Relaxed structures from a DFT study of these cases:
- bis(acetylacetonato)dicarbonylruthenium adsorbed on bare Ru(0001)
- the reaction Ru(acac)2(CO)2 → Ru(acac)2(CO)* + CO* (Ru(acac)2(CO)2 = bis(acetylacetonato)dicarbonylruthenium) on bare Ru(0001)
- the reaction Ru(acac)2(CO)2 → C12H13O6Ru* + H* (by C-H scission; Ru(acac)2(CO)2 = bis(acetylacetonato)dicarbonylruthenium) on bare Ru(0001)
- the reaction Ru(acac)2(CO)2 → Ru(acac)(CO)2* + acac* (Ru(acac)2(CO)2 = bis(acetylacetonato)dicarbonylruthenium) on bare Ru(0001)

They can include metastable forms and reference structures, such as a clean host or a free molecule. Learned potentials proposed many of the starting structures, and made any amorphous part.

A slab (C12H14O6Ru101), relaxed in r2SCAN+rVV10 with the first 50 atoms held:
133
Lattice="13.485 0 0 -6.7425 11.6784 0 0 0 30" pbc="T T F"
Ru 0 1.557 6
Ru 2.697 1.557 6
Ru 5.394 1.557 6
Ru 8.091 1.557 6
Ru 10.788 1.557 6
Ru -1.348 3.893 6
Ru 1.348 3.893 6
Ru 4.045 3.893 6
Ru 6.742 3.893 6
Ru 9.44 3.893 6
Ru -2.697 6.228 6
Ru 0 6.228 6
Ru 2.697 6.228 6
Ru 5.394 6.228 6
Ru 8.091 6.228 6
Ru -4.045 8.564 6
Ru -1.348 8.564 6
Ru 1.348 8.564 6
Ru 4.045 8.564 6
Ru 6.742 8.564 6
Ru -5.394 10.9 6
Ru -2.697 10.9 6
Ru 0 10.9 6
Ru 2.697 10.9 6
Ru 5.394 10.9 6
Ru 1.348 0.779 8.126
Ru 4.045 0.779 8.126
Ru 6.742 0.779 8.126
Ru 9.44 0.779 8.126
Ru 12.136 0.779 8.126
Ru 0 3.114 8.126
Ru 2.697 3.114 8.126
Ru 5.394 3.114 8.126
Ru 8.091 3.114 8.126
Ru 10.788 3.114 8.126
Ru -1.348 5.45 8.126
Ru 1.348 5.45 8.126
Ru 4.045 5.45 8.126
Ru 6.742 5.45 8.126
Ru 9.44 5.45 8.126
Ru -2.697 7.786 8.126
Ru 0 7.786 8.126
Ru 2.697 7.786 8.126
Ru 5.394 7.786 8.126
Ru 8.091 7.786 8.126
Ru -4.045 10.121 8.126
Ru -1.348 10.121 8.126
Ru 1.348 10.121 8.126
Ru 4.045 10.121 8.126
Ru 6.742 10.121 8.126
Ru 0.006 1.556 10.239
Ru 2.704 1.551 10.235
Ru 8.101 1.555 10.246
Ru -1.361 3.901 10.243
Ru 1.359 3.9 10.241
Ru 4.039 3.89 10.245
Ru -2.693 6.228 10.246
Ru -4.045 8.57 10.247
Ru -1.345 8.57 10.249
Ru 4.047 8.57 10.247
Ru 0.001 10.894 10.246
Ru 5.384 1.564 10.256
Ru 10.793 1.557 10.268
Ru 6.738 3.888 10.254
Ru 9.437 3.892 10.254
Ru 0.002 6.235 10.253
Ru 2.701 6.226 10.263
Ru 5.391 6.237 10.261
Ru 8.097 6.229 10.259
Ru 1.349 8.567 10.25
Ru 6.738 8.559 10.263
Ru -5.39 10.892 10.25
Ru -2.691 10.901 10.254
Ru 2.7 10.903 10.252
Ru 5.395 10.902 10.265
Ru 9.393 0.747 12.296
Ru 1.4 0.77 12.294
Ru 4.09 0.755 12.295
Ru 6.752 0.776 12.301
Ru 5.426 3.089 12.292
Ru 8.053 3.111 12.291
Ru -0.012 3.18 12.259
Ru -1.354 5.508 12.284
Ru 1.322 5.511 12.291
Ru 4.073 5.471 12.333
Ru 6.764 5.458 12.293
Ru 9.424 5.479 12.294
Ru -2.7 7.788 12.302
Ru 0.001 7.788 12.301
Ru 2.69 7.812 12.302
Ru 5.379 7.786 12.294
Ru 8.109 7.766 12.294
Ru -4.004 10.098 12.287
Ru -1.347 10.128 12.304
Ru 1.351 10.123 12.304
Ru 4.005 10.098 12.299
Ru 6.747 10.071 12.34
Ru 12.128 0.766 12.356
Ru 10.746 3.139 12.386
Ru 2.659 3.089 12.458
H 10.295 3.712 14.094
C 3.159 3.925 14.074
H 7.268 9.758 14.228
O -0.237 3.214 14.326
O 1.268 0.804 14.393
C -1.31 2.408 14.387
C 0.048 0.254 14.471
C 12.31 0.985 14.529
O 3.877 4.79 14.531
C 10.918 3.058 14.845
C 6.786 10.512 14.933
H 11.466 0.462 14.965
Ru 1.692 2.756 15.15
H 5.792 10.156 15.19
H 10.203 2.349 15.255
H 11.168 3.843 15.564
H 7.464 10.426 15.789
O 1.543 4.654 15.869
H 0.024 6.868 15.883
C 3.223 2.242 15.996
O 4.167 1.885 16.549
O 0.503 2.058 16.685
C 0.665 5.03 16.709
C 0.521 6.519 16.796
H 1.507 6.983 16.813
C -0.145 2.806 17.491
C -0.137 4.201 17.506
H -0.062 6.831 17.659
H 11.803 1.4 17.929
H -0.784 4.689 18.221
C -0.995 2.054 18.473
H -0.356 1.409 19.079
H -1.562 2.715 19.124

A slab (C12H14O6Ru101), relaxed in r2SCAN+rVV10 with the first 50 atoms held:
133
Lattice="13.485 0 0 -6.7425 11.6784 0 0 0 30" pbc="T T F"
Ru 0 1.557 6
Ru 2.697 1.557 6
Ru 5.394 1.557 6
Ru 8.091 1.557 6
Ru 10.788 1.557 6
Ru -1.348 3.893 6
Ru 1.348 3.893 6
Ru 4.045 3.893 6
Ru 6.742 3.893 6
Ru 9.44 3.893 6
Ru -2.697 6.228 6
Ru 0 6.228 6
Ru 2.697 6.228 6
Ru 5.394 6.228 6
Ru 8.091 6.228 6
Ru -4.045 8.564 6
Ru -1.348 8.564 6
Ru 1.348 8.564 6
Ru 4.045 8.564 6
Ru 6.742 8.564 6
Ru -5.394 10.9 6
Ru -2.697 10.9 6
Ru 0 10.9 6
Ru 2.697 10.9 6
Ru 5.394 10.9 6
Ru 1.348 0.779 8.126
Ru 4.045 0.779 8.126
Ru 6.742 0.779 8.126
Ru 9.44 0.779 8.126
Ru 12.136 0.779 8.126
Ru 0 3.114 8.126
Ru 2.697 3.114 8.126
Ru 5.394 3.114 8.126
Ru 8.091 3.114 8.126
Ru 10.788 3.114 8.126
Ru -1.348 5.45 8.126
Ru 1.348 5.45 8.126
Ru 4.045 5.45 8.126
Ru 6.742 5.45 8.126
Ru 9.44 5.45 8.126
Ru -2.697 7.786 8.126
Ru 0 7.786 8.126
Ru 2.697 7.786 8.126
Ru 5.394 7.786 8.126
Ru 8.091 7.786 8.126
Ru -4.045 10.121 8.126
Ru -1.348 10.121 8.126
Ru 1.348 10.121 8.126
Ru 4.045 10.121 8.126
Ru 6.742 10.121 8.126
Ru 0 1.554 10.25
Ru 8.08 1.561 10.237
Ru 4.033 3.897 10.242
Ru 6.747 3.898 10.201
Ru -5.396 10.902 10.247
Ru 5.4 10.897 10.246
Ru 2.696 1.562 10.252
Ru 5.396 1.559 10.252
Ru 10.792 1.551 10.258
Ru -1.343 3.894 10.25
Ru 1.351 3.887 10.272
Ru 9.451 3.899 10.253
Ru -2.703 6.227 10.258
Ru 0.003 6.225 10.259
Ru 2.692 6.228 10.254
Ru 5.389 6.22 10.253
Ru 8.099 6.232 10.256
Ru -4.041 8.564 10.255
Ru -1.353 8.561 10.254
Ru 1.342 8.564 10.253
Ru 4.046 8.566 10.254
Ru 6.743 8.569 10.253
Ru -2.7 10.899 10.256
Ru 0.006 10.902 10.254
Ru 2.698 10.896 10.255
Ru 4.034 0.724 12.292
Ru 9.47 0.743 12.318
Ru 1.333 0.767 12.305
Ru 12.151 0.773 12.297
Ru -0.013 3.107 12.3
Ru 2.674 3.121 12.336
Ru 8.07 3.141 12.319
Ru 10.839 3.107 12.286
Ru 6.723 5.445 12.296
Ru -1.33 5.454 12.297
Ru 1.335 5.457 12.305
Ru 4.012 5.488 12.292
Ru -2.659 7.803 12.298
Ru -0.008 7.782 12.305
Ru 2.695 7.785 12.3
Ru 5.345 7.809 12.283
Ru 8.091 7.829 12.324
Ru -4.038 10.135 12.294
Ru -1.35 10.116 12.306
Ru 1.354 10.073 12.295
Ru 4.06 10.106 12.295
Ru 6.74 10.139 12.298
Ru 6.673 0.737 12.373
Ru 5.38 3.106 12.381
Ru 9.458 5.417 12.403
C 7.921 1.705 13.734
C 4.716 3.049 14.205
O 8.813 1.057 14.343
H 8.392 8.069 14.317
O 6.877 5.172 14.394
C 7.991 5.878 14.49
C 9.28 5.279 14.664
O 3.649 3.018 14.755
Ru 6.675 3.102 14.781
H -3.409 5.993 14.872
C 7.784 7.312 14.891
H 6.728 7.575 14.869
H 11.078 2.69 15.231
C 9.462 4.036 15.392
H -1.88 4.368 15.484
O 6.307 1.263 15.597
O 8.538 3.305 15.811
C 10.855 3.626 15.757
H 8.171 7.462 15.905
H -1.998 10.869 16.115
O 5.871 3.98 16.447
C 5.625 1.041 16.649
H 10.896 3.401 16.824
H -0.403 10.724 16.832
C -1.35 11.26 16.905
C 5.264 3.379 17.393
C 5.106 2 17.523
H -1.81 11.078 17.874
H 3.904 4.903 17.953
H 4.549 1.642 18.376
C 4.681 4.298 18.425
H 5.451 4.984 18.781
H 4.255 3.756 19.266

A slab (C12H14O6Ru101), relaxed in r2SCAN+rVV10 with the first 50 atoms held:
133
Lattice="13.485 0 0 -6.7425 11.6784 0 0 0 30" pbc="T T F"
Ru 0 1.557 6
Ru 2.697 1.557 6
Ru 5.394 1.557 6
Ru 8.091 1.557 6
Ru 10.788 1.557 6
Ru -1.348 3.893 6
Ru 1.348 3.893 6
Ru 4.045 3.893 6
Ru 6.742 3.893 6
Ru 9.44 3.893 6
Ru -2.697 6.228 6
Ru 0 6.228 6
Ru 2.697 6.228 6
Ru 5.394 6.228 6
Ru 8.091 6.228 6
Ru -4.045 8.564 6
Ru -1.348 8.564 6
Ru 1.348 8.564 6
Ru 4.045 8.564 6
Ru 6.742 8.564 6
Ru -5.394 10.9 6
Ru -2.697 10.9 6
Ru 0 10.9 6
Ru 2.697 10.9 6
Ru 5.394 10.9 6
Ru 1.348 0.779 8.126
Ru 4.045 0.779 8.126
Ru 6.742 0.779 8.126
Ru 9.44 0.779 8.126
Ru 12.136 0.779 8.126
Ru 0 3.114 8.126
Ru 2.697 3.114 8.126
Ru 5.394 3.114 8.126
Ru 8.091 3.114 8.126
Ru 10.788 3.114 8.126
Ru -1.348 5.45 8.126
Ru 1.348 5.45 8.126
Ru 4.045 5.45 8.126
Ru 6.742 5.45 8.126
Ru 9.44 5.45 8.126
Ru -2.697 7.786 8.126
Ru 0 7.786 8.126
Ru 2.697 7.786 8.126
Ru 5.394 7.786 8.126
Ru 8.091 7.786 8.126
Ru -4.045 10.121 8.126
Ru -1.348 10.121 8.126
Ru 1.348 10.121 8.126
Ru 4.045 10.121 8.126
Ru 6.742 10.121 8.126
Ru 5.387 1.555 10.211
Ru 1.356 3.888 10.246
Ru 4.047 3.876 10.229
Ru 2.683 6.24 10.218
Ru 5.391 6.237 10.248
Ru 4.046 8.567 10.247
Ru -2.699 10.913 10.245
Ru 5.393 10.898 10.249
Ru 0 1.554 10.253
Ru 2.692 1.563 10.253
Ru 8.095 1.557 10.259
Ru 10.793 1.554 10.259
Ru -1.352 3.893 10.253
Ru 6.739 3.882 10.252
Ru 9.446 3.893 10.257
Ru -2.7 6.236 10.264
Ru -0.007 6.23 10.269
Ru 8.085 6.228 10.276
Ru -4.05 8.567 10.25
Ru -1.348 8.556 10.254
Ru 1.347 8.574 10.258
Ru 6.742 8.565 10.258
Ru -5.394 10.907 10.261
Ru -0.006 10.901 10.263
Ru 2.696 10.902 10.253
Ru 1.337 0.783 12.3
Ru 9.484 0.766 12.295
Ru 12.157 0.778 12.304
Ru -0.017 3.112 12.303
Ru 8.144 3.128 12.333
Ru 10.836 3.093 12.288
Ru 6.696 5.441 12.313
Ru -1.334 5.454 12.295
Ru 1.315 5.461 12.296
Ru 4.023 5.479 12.269
Ru 9.452 5.473 12.333
Ru -2.699 7.776 12.29
Ru 0.009 7.782 12.299
Ru 2.688 7.814 12.287
Ru 5.398 7.821 12.298
Ru 8.073 7.803 12.297
Ru -4.079 10.114 12.294
Ru -1.373 10.07 12.328
Ru 1.367 10.088 12.298
Ru 4.049 10.12 12.3
Ru 6.737 10.121 12.305
Ru 4.04 0.784 12.379
Ru 6.812 0.767 12.367
Ru 2.658 3.134 12.356
Ru 5.416 3.122 12.381
O 5.568 4.426 14.101
C -2.091 11.583 14.065
C 7.218 0.609 14.348
C 3.118 4.469 14.299
C 4.431 5.157 14.312
H 8.782 5.76 14.317
O 8.027 3.164 14.389
Ru 5.479 1.6 14.5
H 10.222 4.659 14.54
H 2.297 5.166 14.522
O -2.029 10.447 14.518
C 2.852 3.188 14.94
C 9.312 5.058 15.02
H 5.48 6.907 14.977
O 8.03 0.163 15.077
H 0.719 3.599 15.066
O 3.751 2.393 15.347
C 8.372 3.944 15.336
C 4.617 6.3 15.27
H 3.734 6.94 15.301
H 1.189 1.911 15.385
C 1.477 2.954 15.515
H 9.606 5.667 15.874
H 4.807 5.905 16.276
O 6.205 2.124 16.359
H 1.529 3.155 16.591
C 7.915 3.772 16.642
C 6.936 2.863 17.079
H 8.351 4.409 17.399
C 6.669 2.748 18.556
H 5.615 2.956 18.748
H 6.852 1.717 18.863
H 7.291 3.417 19.146

A slab (C12H14O6Ru101), relaxed in r2SCAN+rVV10 with the first 50 atoms held:
133
Lattice="13.485 0 0 -6.7425 11.6784 0 0 0 30" pbc="T T F"
Ru 0 1.557 6
Ru 2.697 1.557 6
Ru 5.394 1.557 6
Ru 8.091 1.557 6
Ru 10.788 1.557 6
Ru -1.348 3.893 6
Ru 1.348 3.893 6
Ru 4.045 3.893 6
Ru 6.742 3.893 6
Ru 9.44 3.893 6
Ru -2.697 6.228 6
Ru 0 6.228 6
Ru 2.697 6.228 6
Ru 5.394 6.228 6
Ru 8.091 6.228 6
Ru -4.045 8.564 6
Ru -1.348 8.564 6
Ru 1.348 8.564 6
Ru 4.045 8.564 6
Ru 6.742 8.564 6
Ru -5.394 10.9 6
Ru -2.697 10.9 6
Ru 0 10.9 6
Ru 2.697 10.9 6
Ru 5.394 10.9 6
Ru 1.348 0.779 8.126
Ru 4.045 0.779 8.126
Ru 6.742 0.779 8.126
Ru 9.44 0.779 8.126
Ru 12.136 0.779 8.126
Ru 0 3.114 8.126
Ru 2.697 3.114 8.126
Ru 5.394 3.114 8.126
Ru 8.091 3.114 8.126
Ru 10.788 3.114 8.126
Ru -1.348 5.45 8.126
Ru 1.348 5.45 8.126
Ru 4.045 5.45 8.126
Ru 6.742 5.45 8.126
Ru 9.44 5.45 8.126
Ru -2.697 7.786 8.126
Ru 0 7.786 8.126
Ru 2.697 7.786 8.126
Ru 5.394 7.786 8.126
Ru 8.091 7.786 8.126
Ru -4.045 10.121 8.126
Ru -1.348 10.121 8.126
Ru 1.348 10.121 8.126
Ru 4.045 10.121 8.126
Ru 6.742 10.121 8.126
Ru 2.69 1.556 10.247
Ru 8.08 1.562 10.242
Ru 10.786 1.563 10.24
Ru 6.748 3.89 10.245
Ru 9.44 3.902 10.235
Ru -0.006 6.227 10.247
Ru -4.042 8.569 10.247
Ru -1.356 8.566 10.249
Ru 1.346 8.568 10.246
Ru 6.74 8.573 10.246
Ru 2.695 10.886 10.243
Ru -0.004 1.557 10.265
Ru 5.395 1.562 10.264
Ru -1.345 3.901 10.251
Ru 1.356 3.893 10.263
Ru 4.039 3.886 10.261
Ru -2.7 6.234 10.253
Ru 2.693 6.233 10.259
Ru 5.4 6.228 10.254
Ru 8.09 6.219 10.256
Ru 4.047 8.561 10.254
Ru -5.399 10.902 10.252
Ru -2.701 10.899 10.25
Ru -0.006 10.898 10.253
Ru 5.393 10.905 10.267
Ru 6.703 0.725 12.291
Ru 9.389 0.739 12.262
Ru 1.387 0.756 12.299
Ru 4.024 0.761 12.302
Ru 0.04 3.144 12.34
Ru 2.703 3.103 12.294
Ru 5.361 3.129 12.332
Ru 10.77 3.166 12.294
Ru -1.35 5.5 12.286
Ru 1.356 5.477 12.294
Ru 4.025 5.467 12.293
Ru 6.747 5.492 12.292
Ru 9.437 5.501 12.295
Ru -2.706 7.785 12.303
Ru -0.002 7.785 12.302
Ru 2.68 7.76 12.294
Ru 5.414 7.757 12.29
Ru 8.087 7.797 12.302
Ru -4.049 10.125 12.305
Ru -1.352 10.123 12.301
Ru 1.301 10.09 12.284
Ru 6.792 10.1 12.296
Ru 12.15 0.777 12.362
Ru 4.044 10.073 12.374
Ru 8.13 3.098 12.458
C 7.156 3.116 14.074
H 3.741 9.433 14.106
H 0.063 3.769 14.222
O 9.481 0.541 14.331
C 10.718 0.022 14.392
O 10.807 3.053 14.395
C 11.879 0.853 14.537
C 11.896 2.277 14.477
O 6.049 3.303 14.533
C 4.044 10.286 14.846
C -0.359 2.989 14.936
H 12.755 0.386 14.973
H 0.443 2.308 15.211
Ru 8.906 2.44 15.15
H 5.025 10.009 15.226
H 3.262 10.122 15.594
H -0.63 3.634 15.779
O 7.341 1.355 15.868
H -0.531 10.597 15.855
C 8.58 4.025 15.991
O 8.411 5.021 16.54
C 7.46 0.4 16.699
O 10.103 1.765 16.689
H 5.349 0.13 16.785
C -0.491 11.196 16.772
C 8.579 0.123 17.497
C 9.786 0.823 17.489
H -0.469 10.53 17.632
H 11.787 0.253 17.934
H 1.742 10.989 18.203
C 10.861 0.466 18.473
H 11.058 1.326 19.116
H 3.85 11.289 19.088

A slab (C12H14O6Ru101), relaxed in r2SCAN+rVV10 with the first 50 atoms held:
133
Lattice="13.485 0 0 -6.7425 11.6784 0 0 0 30" pbc="T T F"
Ru 0 1.557 6
Ru 2.697 1.557 6
Ru 5.394 1.557 6
Ru 8.091 1.557 6
Ru 10.788 1.557 6
Ru -1.348 3.893 6
Ru 1.348 3.893 6
Ru 4.045 3.893 6
Ru 6.742 3.893 6
Ru 9.44 3.893 6
Ru -2.697 6.228 6
Ru 0 6.228 6
Ru 2.697 6.228 6
Ru 5.394 6.228 6
Ru 8.091 6.228 6
Ru -4.045 8.564 6
Ru -1.348 8.564 6
Ru 1.348 8.564 6
Ru 4.045 8.564 6
Ru 6.742 8.564 6
Ru -5.394 10.9 6
Ru -2.697 10.9 6
Ru 0 10.9 6
Ru 2.697 10.9 6
Ru 5.394 10.9 6
Ru 1.348 0.779 8.126
Ru 4.045 0.779 8.126
Ru 6.742 0.779 8.126
Ru 9.44 0.779 8.126
Ru 12.136 0.779 8.126
Ru 0 3.114 8.126
Ru 2.697 3.114 8.126
Ru 5.394 3.114 8.126
Ru 8.091 3.114 8.126
Ru 10.788 3.114 8.126
Ru -1.348 5.45 8.126
Ru 1.348 5.45 8.126
Ru 4.045 5.45 8.126
Ru 6.742 5.45 8.126
Ru 9.44 5.45 8.126
Ru -2.697 7.786 8.126
Ru 0 7.786 8.126
Ru 2.697 7.786 8.126
Ru 5.394 7.786 8.126
Ru 8.091 7.786 8.126
Ru -4.045 10.121 8.126
Ru -1.348 10.121 8.126
Ru 1.348 10.121 8.126
Ru 4.045 10.121 8.126
Ru 6.742 10.121 8.126
Ru 0.001 1.559 10.245
Ru 5.383 1.558 10.243
Ru 8.083 1.56 10.224
Ru 10.807 1.566 10.245
Ru 9.451 3.895 10.247
Ru -4.048 8.565 10.243
Ru -1.352 8.565 10.25
Ru 1.355 8.566 10.243
Ru 6.749 8.565 10.249
Ru -5.396 10.896 10.248
Ru 0.002 10.894 10.238
Ru 2.69 10.899 10.236
Ru 2.703 1.556 10.252
Ru -1.355 3.895 10.256
Ru 1.35 3.887 10.262
Ru 4.042 3.902 10.26
Ru 6.735 3.888 10.264
Ru -2.69 6.231 10.253
Ru -0.002 6.229 10.251
Ru 2.696 6.228 10.258
Ru 5.395 6.23 10.254
Ru 8.087 6.232 10.258
Ru 4.046 8.567 10.262
Ru -2.696 10.904 10.252
Ru 5.397 10.895 10.264
Ru 4.012 0.749 12.294
Ru 1.346 0.776 12.296
Ru 9.434 0.821 12.307
Ru 12.186 0.772 12.288
Ru 0.029 3.119 12.296
Ru 2.675 3.117 12.297
Ru 5.353 3.123 12.34
Ru 8.129 3.131 12.286
Ru -1.305 5.48 12.291
Ru 1.34 5.452 12.303
Ru 4.043 5.469 12.298
Ru 6.704 5.488 12.291
Ru 9.445 5.492 12.31
Ru 2.705 7.739 12.296
Ru -2.687 7.813 12.292
Ru 0.001 7.786 12.301
Ru 5.411 7.778 12.299
Ru 8.089 7.8 12.298
Ru -4.059 10.121 12.305
Ru -1.363 10.092 12.299
Ru 4.064 10.093 12.334
Ru 6.755 10.116 12.298
Ru 6.74 0.755 12.407
Ru 1.262 10.101 12.36
Ru 10.834 3.1 12.459
C 2.443 11.123 13.741
C 6.321 1.594 14.11
H 9.045 5.691 14.276
O 3.285 10.399 14.338
O 8.548 3.029 14.36
C 9.772 3.592 14.431
O 5.524 2.436 14.497
C 10.955 2.83 14.699
Ru 8.12 1.01 14.785
H -1.644 3.427 14.9
C 9.708 5.02 14.894
H -2.797 5.476 15.01
H 12.421 0.036 15.37
C 10.98 1.574 15.422
H -0.34 1.651 15.547
H -1.303 9.173 15.592
O 0.697 10.909 15.553
O 9.973 0.945 15.811
C 12.308 1.019 15.839
H 9.173 5.035 15.852
C -0.251 10.822 16.398
O 7.461 1.921 16.503
C -0.81 9.437 16.534
H 0.007 8.727 16.672
H 12.303 0.854 16.918
C 5.972 0.191 17.166
C 6.521 1.472 17.238
H -1.523 9.354 17.352
H 5.505 3.264 17.711
H -1.582 11.636 17.841
C 6.006 2.454 18.247
H 6.844 2.894 18.788
H 5.31 2 18.948

A slab (C12H14O6Ru101), relaxed in r2SCAN+rVV10 with the first 50 atoms held:
133
Lattice="13.485 0 0 -6.7425 11.6784 0 0 0 30" pbc="T T F"
Ru 0 1.557 6
Ru 2.697 1.557 6
Ru 5.394 1.557 6
Ru 8.091 1.557 6
Ru 10.788 1.557 6
Ru -1.348 3.893 6
Ru 1.348 3.893 6
Ru 4.045 3.893 6
Ru 6.742 3.893 6
Ru 9.44 3.893 6
Ru -2.697 6.228 6
Ru 0 6.228 6
Ru 2.697 6.228 6
Ru 5.394 6.228 6
Ru 8.091 6.228 6
Ru -4.045 8.564 6
Ru -1.348 8.564 6
Ru 1.348 8.564 6
Ru 4.045 8.564 6
Ru 6.742 8.564 6
Ru -5.394 10.9 6
Ru -2.697 10.9 6
Ru 0 10.9 6
Ru 2.697 10.9 6
Ru 5.394 10.9 6
Ru 1.348 0.779 8.126
Ru 4.045 0.779 8.126
Ru 6.742 0.779 8.126
Ru 9.44 0.779 8.126
Ru 12.136 0.779 8.126
Ru 0 3.114 8.126
Ru 2.697 3.114 8.126
Ru 5.394 3.114 8.126
Ru 8.091 3.114 8.126
Ru 10.788 3.114 8.126
Ru -1.348 5.45 8.126
Ru 1.348 5.45 8.126
Ru 4.045 5.45 8.126
Ru 6.742 5.45 8.126
Ru 9.44 5.45 8.126
Ru -2.697 7.786 8.126
Ru 0 7.786 8.126
Ru 2.697 7.786 8.126
Ru 5.394 7.786 8.126
Ru 8.091 7.786 8.126
Ru -4.045 10.121 8.126
Ru -1.348 10.121 8.126
Ru 1.348 10.121 8.126
Ru 4.045 10.121 8.126
Ru 6.742 10.121 8.126
Ru 5.403 1.557 10.25
Ru 10.783 1.555 10.243
Ru 4.047 3.888 10.248
Ru 6.746 3.892 10.247
Ru 8.094 6.229 10.245
Ru -4.044 8.569 10.241
Ru 1.342 8.557 10.246
Ru 6.75 8.559 10.248
Ru -2.698 10.892 10.247
Ru -0.005 10.903 10.243
Ru 5.393 10.906 10.241
Ru 0 1.561 10.257
Ru 2.694 1.559 10.251
Ru 8.097 1.562 10.268
Ru -1.342 3.886 10.255
Ru 1.354 3.891 10.262
Ru 9.44 3.893 10.259
Ru -2.695 6.231 10.252
Ru -0.003 6.232 10.256
Ru 2.7 6.233 10.252
Ru 5.39 6.228 10.257
Ru -1.346 8.566 10.251
Ru 4.045 8.565 10.251
Ru -5.394 10.903 10.255
Ru 2.71 10.901 10.255
Ru 9.382 0.719 12.348
Ru 1.412 0.789 12.29
Ru 4.04 0.776 12.301
Ru 6.694 0.762 12.288
Ru 0.025 3.134 12.345
Ru 2.739 3.087 12.288
Ru 5.356 3.113 12.296
Ru 10.789 3.124 12.31
Ru -1.387 5.489 12.28
Ru 1.36 5.468 12.323
Ru 4.068 5.457 12.293
Ru 6.715 5.484 12.288
Ru 9.455 5.512 12.284
Ru -2.699 7.794 12.305
Ru -0.02 7.806 12.299
Ru 2.712 7.808 12.291
Ru 5.391 7.766 12.29
Ru 8.103 7.768 12.289
Ru -4.02 10.123 12.297
Ru -1.35 10.125 12.301
Ru 1.336 10.078 12.289
Ru 4.017 10.084 12.285
Ru 6.756 10.076 12.31
Ru 8.075 3.148 12.419
Ru 12.172 0.811 12.451
H 7.445 3.799 13.989
C 5.949 11.588 14.035
H 0.681 5.826 14.207
C 9.261 2.372 14.365
O 10.538 2.792 14.39
H 2.02 4.579 14.447
C 8.933 0.959 14.52
O 6.354 10.515 14.461
H 7.856 0.796 14.609
O -0.171 3.204 14.573
C 8.244 3.373 14.782
C 1.182 5.108 14.932
H 8.724 4.281 15.143
H 1.303 10.256 15.14
Ru 12.116 1.603 15.179
C 9.654 0.012 15.315
C 0.156 4.148 15.405
H 7.539 2.963 15.506
H 1.574 5.748 15.72
H 2.86 9.592 15.702
C 2.188 10.449 15.75
O 10.819 0.146 15.777
C 0.049 0.931 16.131
C -0.399 4.353 16.664
O 0.941 0.582 16.763
H 1.879 10.581 16.791
O 11.471 2.611 16.865
H -0.012 5.206 17.201
C -1.463 3.673 17.282
H 10.465 4.681 18.311
C -2.048 4.238 18.543
H -1.416 5.004 18.985
H 11.264 3.433 19.258
